Relaxed structures from a DFT study of the fcc Cu(111) / L12 Al3Sc(111) junction

They can include metastable forms and reference structures, such as a clean host or a free molecule. Learned potentials proposed many of the starting structures, and made any amorphous part.

The stack (45 Al, 77 Cu and 15 Sc atoms), relaxed in r2SCAN under constraints:
137
Lattice="10.0618 0 0 -5.0309 8.7138 0 0 0 33" pbc="T T F"
Cu 0 1.452 6.5
Cu 2.515 1.452 6.5
Cu 5.031 1.452 6.5
Cu 7.546 1.452 6.5
Cu -1.258 3.631 6.5
Cu 1.258 3.631 6.5
Cu 3.773 3.631 6.5
Cu 6.289 3.631 6.5
Cu -2.515 5.809 6.5
Cu 0 5.809 6.5
Cu 2.515 5.809 6.5
Cu 5.031 5.809 6.5
Cu -3.773 7.988 6.5
Cu -1.258 7.988 6.5
Cu 1.258 7.988 6.5
Cu 3.773 7.988 6.5
Cu 1.258 0.726 8.572
Cu 3.773 0.726 8.572
Cu 6.289 0.726 8.572
Cu 8.804 0.726 8.572
Cu 0 2.905 8.572
Cu 2.515 2.905 8.572
Cu 5.031 2.905 8.572
Cu 7.546 2.905 8.572
Cu -1.258 5.083 8.572
Cu 1.258 5.083 8.572
Cu 3.773 5.083 8.572
Cu 6.289 5.083 8.572
Cu -2.515 7.261 8.572
Cu 0 7.261 8.572
Cu 2.515 7.261 8.572
Cu 5.031 7.261 8.572
Cu 1.267 2.164 10.627
Cu 3.777 2.18 10.636
Cu 6.313 2.172 10.635
Cu 0 4.339 10.627
Cu -2.515 4.368 10.621
Cu 2.508 4.353 10.639
Cu 5.009 4.351 10.614
Cu -3.764 6.53 10.631
Cu -1.248 6.522 10.639
Cu 1.254 6.529 10.634
Cu 3.761 6.539 10.616
Cu -2.507 8.7 10.629
Cu 0.005 8.709 10.623
Cu 5.032 8.705 10.623
Cu 7.538 0.009 10.662
Cu 8.798 2.156 10.65
Cu 6.252 3.674 12.635
Cu 5.023 5.813 12.65
Cu 0.026 1.449 12.702
Cu 2.567 1.4 12.712
Cu 5.067 1.469 12.666
Cu -1.307 3.604 12.669
Cu 1.24 3.579 12.694
Cu 0.012 5.732 12.712
Cu 2.53 5.812 12.704
Cu -3.785 7.973 12.704
Cu -1.221 7.97 12.688
Cu 1.236 7.963 12.705
Cu 3.774 7.989 12.68
Cu 3.734 3.622 12.756
Cu -2.502 5.829 12.76
Cu 7.55 1.443 12.92
Cu 9.922 0.073 14.727
Cu 1.494 4.899 14.73
Cu 2.526 7.425 14.721
Cu -2.472 8.405 14.734
Cu 5.992 0.628 14.797
Cu 1.562 2.208 14.765
Cu 4.019 2.174 14.776
Cu -1.004 2.391 14.799
Cu -1.351 4.874 14.775
Cu 3.957 5.112 14.76
Cu 6.16 6.388 14.765
Cu -0.174 7.032 14.756
Cu 6.595 3.129 14.923
Sc 8.014 0.651 16.799
Al 2.992 0.763 16.827
Al 5.522 4.959 16.754
Al 0.366 5.059 16.834
Al 3.004 6.407 16.835
Al -4.53 7.866 16.841
Al 0.413 2.079 16.882
Al 5.469 2.108 16.868
Al -2.031 3.583 16.869
Sc 2.921 3.589 16.881
Sc -2.048 6.528 16.879
Al 0.511 7.949 16.878
Al 9.675 0.655 19.198
Al 2.121 2.123 19.215
Al 7.168 2.115 19.198
Al 4.657 3.573 19.199
Al 2.121 5.037 19.208
Al 7.16 5.019 19.198
Al -0.38 6.49 19.216
Sc 4.657 6.458 19.233
Al -2.903 7.944 19.208
Al 2.146 7.928 19.196
Sc 4.645 0.677 19.252
Sc -0.388 3.579 19.254
Sc 1.293 0.67 21.559
Al 6.335 0.67 21.586
Al 3.808 2.128 21.593
Al 8.836 2.114 21.588
Al 1.295 3.575 21.597
Sc 6.326 3.573 21.561
Al -1.225 5.031 21.593
Al 3.808 5.023 21.589
Al -3.733 6.478 21.587
Sc 1.296 6.481 21.559
Al -1.222 7.932 21.598
Al 3.811 7.929 21.592
Al 2.972 0.67 23.954
Sc 8.003 0.67 23.954
Al 0.456 2.122 23.954
Al 5.487 2.122 23.954
Al -2.059 3.575 23.954
Sc 2.972 3.575 23.954
Al 0.456 5.027 23.954
Al 5.487 5.027 23.954
Sc -2.059 6.479 23.954
Al 2.972 6.479 23.954
Al -4.575 7.931 23.954
Al 0.456 7.931 23.954
Al -0.382 0.67 26.309
Sc 4.649 0.67 26.309
Al 2.133 2.122 26.309
Al 7.164 2.122 26.309
Sc -0.382 3.575 26.309
Al 4.649 3.575 26.309
Al -2.898 5.027 26.309
Al 2.133 5.027 26.309
Al -0.382 6.479 26.309
Sc 4.649 6.479 26.309
Al -2.898 7.931 26.309
Al 2.133 7.931 26.309

One of the parted halves (80 Cu atoms), relaxed in r2SCAN with the first 32 atoms held:
80
Lattice="10.0618 0 0 -5.0309 8.7138 0 0 0 33" pbc="T T F"
Cu 0 1.452 6.5
Cu 2.515 1.452 6.5
Cu 5.031 1.452 6.5
Cu 7.546 1.452 6.5
Cu -1.258 3.631 6.5
Cu 1.258 3.631 6.5
Cu 3.773 3.631 6.5
Cu 6.289 3.631 6.5
Cu -2.515 5.809 6.5
Cu 0 5.809 6.5
Cu 2.515 5.809 6.5
Cu 5.031 5.809 6.5
Cu -3.773 7.988 6.5
Cu -1.258 7.988 6.5
Cu 1.258 7.988 6.5
Cu 3.773 7.988 6.5
Cu 1.258 0.726 8.572
Cu 3.773 0.726 8.572
Cu 6.289 0.726 8.572
Cu 8.804 0.726 8.572
Cu 0 2.905 8.572
Cu 2.515 2.905 8.572
Cu 5.031 2.905 8.572
Cu 7.546 2.905 8.572
Cu -1.258 5.083 8.572
Cu 1.258 5.083 8.572
Cu 3.773 5.083 8.572
Cu 6.289 5.083 8.572
Cu -2.515 7.261 8.572
Cu 0 7.261 8.572
Cu 2.515 7.261 8.572
Cu 5.031 7.261 8.572
Cu 1.257 2.174 10.638
Cu 3.773 2.174 10.638
Cu 6.288 2.174 10.638
Cu 8.803 2.174 10.638
Cu 0 4.352 10.638
Cu 2.515 4.352 10.638
Cu 5.031 4.352 10.638
Cu 7.546 4.352 10.638
Cu -1.258 6.53 10.638
Cu 1.258 6.53 10.638
Cu 3.773 6.531 10.638
Cu 6.288 6.531 10.638
Cu -2.516 8.709 10.638
Cu 0 8.709 10.638
Cu 2.515 8.709 10.638
Cu 5.03 8.709 10.638
Cu -0.001 1.442 12.705
Cu 2.515 1.442 12.705
Cu 5.03 1.442 12.705
Cu 7.546 1.442 12.705
Cu -1.258 3.621 12.705
Cu 1.258 3.621 12.705
Cu 3.773 3.621 12.705
Cu 6.288 3.62 12.705
Cu -2.516 5.799 12.705
Cu -0.001 5.8 12.705
Cu 2.515 5.799 12.705
Cu 5.03 5.799 12.705
Cu -3.774 7.977 12.704
Cu -1.259 7.977 12.704
Cu 1.257 7.978 12.705
Cu 3.773 7.977 12.705
Cu 1.258 0.723 14.756
Cu 3.773 0.723 14.757
Cu 6.288 0.724 14.758
Cu 8.804 0.724 14.757
Cu 0 2.903 14.756
Cu 2.515 2.902 14.758
Cu 5.029 2.902 14.757
Cu 7.546 2.902 14.757
Cu -1.259 5.08 14.756
Cu 1.257 5.081 14.757
Cu 3.771 5.081 14.758
Cu 6.287 5.08 14.757
Cu -2.517 7.258 14.757
Cu -0.001 7.259 14.756
Cu 2.515 7.259 14.757
Cu 5.03 7.259 14.757

One of the parted halves (45 Al and 15 Sc atoms), relaxed in r2SCAN with the first 24 atoms held:
60
Lattice="10.0618 0 0 -5.0309 8.7138 0 0 0 33" pbc="T T F"
Al 0.419 0.737 24.127
Al 5.45 0.737 24.127
Sc 2.935 2.189 24.127
Al 7.965 2.189 24.127
Al 0.419 3.642 24.127
Al 5.45 3.642 24.127
Sc -2.096 5.094 24.127
Al 2.935 5.094 24.127
Al 0.419 6.546 24.127
Al 5.45 6.546 24.127
Al -2.096 7.999 24.127
Sc 2.935 7.999 24.127
Al 2.096 0.737 26.482
Al 7.127 0.737 26.482
Sc -0.419 2.189 26.482
Al 4.612 2.189 26.482
Al 2.096 3.642 26.482
Al 7.127 3.642 26.482
Al -0.419 5.094 26.482
Sc 4.612 5.094 26.482
Al -2.935 6.546 26.482
Al 2.096 6.546 26.482
Sc -0.419 7.999 26.482
Al 4.612 7.999 26.482
Al 0.439 0.709 16.927
Al 5.469 0.766 16.927
Al 7.933 2.189 16.924
Al 5.47 3.613 16.927
Al 0.439 3.67 16.927
Al 2.903 5.094 16.925
Al 0.439 6.518 16.927
Al 5.47 6.575 16.927
Al -2.128 7.998 16.925
Sc 2.938 2.189 17.078
Sc -2.093 5.094 17.078
Sc 2.938 7.998 17.078
Al 2.083 0.714 19.364
Al 7.114 0.76 19.364
Sc -0.421 2.189 19.42
Al 4.638 2.189 19.366
Al 7.114 3.619 19.365
Al 2.083 3.664 19.365
Al -0.392 5.094 19.366
Sc 4.61 5.094 19.42
Al 2.083 6.524 19.365
Al -2.948 6.569 19.365
Sc -0.421 7.999 19.42
Al 4.638 7.999 19.366
Sc 6.289 2.189 21.749
Sc 1.258 5.094 21.749
Sc -3.773 7.998 21.749
Al 3.77 0.741 21.76
Al 8.801 0.733 21.76
Al 1.263 2.189 21.759
Al -1.26 3.646 21.76
Al 3.77 3.638 21.76
Al 6.294 5.094 21.759
Al -1.26 6.542 21.76
Al 3.77 6.55 21.76
Al 1.263 7.999 21.759
